Relaxed structures: Fm-3m ThSe(100) on P4/mcc TaTe4(100)

5 cells of ThSe(100) on 2 of TaTe4(100), with [031] along [011]; the film is strained by +3.6% and −1.1% in the plane and −0.2% along its normal. The learned potential PET-MAD placed the film on the substrate, for up to three pairs of terminations. DFT then relaxed up to 6 Å on each side of the interface, with the rest of the substrate held and the rest of the film rigid, and the same atoms of each slab alone.

The interface (20 Se, 8 Ta, 32 Te and 20 Th atoms), relaxed in r2SCAN+rVV10:
80
Lattice="6.5517 6.8657 0 -6.5517 6.8657 0 0 0 35.84" pbc="T T F"
Te 0.626 3.436 6.554
Te -0.628 6.869 6.552
Te 5.924 6.869 6.552
Te 0.626 10.301 6.554
Te -2.089 3.438 7.66
Te -4.467 6.869 7.664
Te 2.085 6.869 7.664
Te -2.089 10.303 7.66
Ta -0.001 1.724 8.758
Ta -0.003 5.157 8.756
Ta -0.001 8.59 8.758
Ta -0.003 12.023 8.756
Te 2.152 3.44 9.629
Te -2.153 6.871 9.633
Te 4.398 6.871 9.633
Te 2.152 10.306 9.629
Te -1.028 3.436 10.859
Te -5.528 6.868 10.857
Te 1.024 6.868 10.857
Te -1.028 10.302 10.859
Te 5.609 6.986 13.013
Te 0.835 10.284 13.098
Te 0.931 3.459 13.153
Te -0.863 6.777 13.178
Te -2.175 3.517 14.333
Te 2.229 6.729 14.301
Te -4.423 7.048 14.279
Te -1.789 10.251 14.368
Ta 0.079 12.331 15.149
Ta -0.053 1.836 15.287
Ta 0.14 8.296 15.308
Ta 0.038 5.08 15.408
Te 2.053 10.349 16.139
Te 4.46 6.873 16.194
Te 2.17 3.355 16.37
Te -2.038 6.906 16.457
Te -0.988 3.415 17.519
Te -5.635 6.827 17.49
Te 1.105 6.822 17.528
Te -0.715 10.419 17.511
Th 1.286 2.374 19.473
Th -1.119 7.964 19.478
Se -3.702 6.586 20.192
Se 5.279 7.905 20.163
Se 1.413 9.314 20.151
Se -2.703 10.638 20.193
Th 0.074 12.045 20.194
Se 0.069 5.151 20.297
Th -2.533 3.758 20.392
Th 2.646 6.584 20.392
Se 1.379 2.299 23.037
Se -1.258 7.926 23.047
Th -3.812 6.335 23.127
Th 5.238 7.807 23.11
Th 1.436 9.257 23.109
Th -2.632 10.744 23.132
Th 0.069 5.103 23.17
Se 0.057 11.966 23.243
Se -2.488 3.673 23.348
Se 2.611 6.54 23.344
Se 0.035 4.998 26.021
Se -3.896 6.371 26.021
Se 5.277 7.744 26.021
Se 1.346 9.117 26.021
Se -2.585 10.49 26.021
Th 1.344 2.241 26.317
Th -2.587 3.614 26.317
Th 2.655 6.36 26.317
Th -1.276 7.734 26.317
Th 0.034 11.853 26.317
Th -0.026 4.704 28.843
Th -3.957 6.077 28.843
Th 5.216 7.45 28.843
Th 1.285 8.823 28.843
Th -2.646 10.197 28.843
Se 1.285 1.959 29.396
Se -2.646 3.333 29.396
Se 2.596 6.079 29.396
Se -1.335 7.452 29.396
Se -0.025 11.571 29.396

The strained slab of Fm-3m ThSe(100) alone (20 Se and 20 Th atoms), relaxed in r2SCAN+rVV10:
40
Lattice="6.5517 6.8657 0 -6.5517 6.8657 0 0 0 23.04" pbc="T T F"
Se 0.122 5.336 6.798
Se -3.808 6.709 6.798
Se 5.364 8.082 6.798
Se 1.433 9.455 6.798
Se -2.499 10.828 6.798
Th 1.431 2.587 7.404
Th -2.499 3.96 7.403
Th 2.742 6.708 7.403
Th -1.189 8.081 7.404
Th 0.121 12.2 7.404
Th -1.187 1.251 9.922
Th 0.123 5.371 9.922
Th -3.808 6.744 9.922
Th 1.433 9.49 9.922
Th -2.497 10.863 9.922
Se 1.435 2.633 10.274
Se -2.497 4.006 10.274
Se 2.745 6.752 10.274
Se -1.186 8.125 10.274
Se 0.124 12.245 10.274
Se 0.11 5.369 12.925
Se -3.821 6.742 12.925
Se 5.351 8.116 12.925
Se 1.42 9.489 12.925
Se -2.51 10.862 12.925
Th 1.419 2.612 13.22
Th -2.512 3.986 13.22
Th 2.73 6.732 13.22
Th -1.201 8.105 13.22
Th 0.109 12.224 13.22
Th 0.049 5.076 15.746
Th -3.882 6.449 15.746
Th 5.291 7.822 15.746
Th 1.36 9.195 15.746
Th -2.571 10.568 15.746
Se 1.36 2.331 16.299
Se -2.571 3.704 16.299
Se 2.671 6.45 16.299
Se -1.26 7.824 16.299
Se 0.05 11.943 16.299
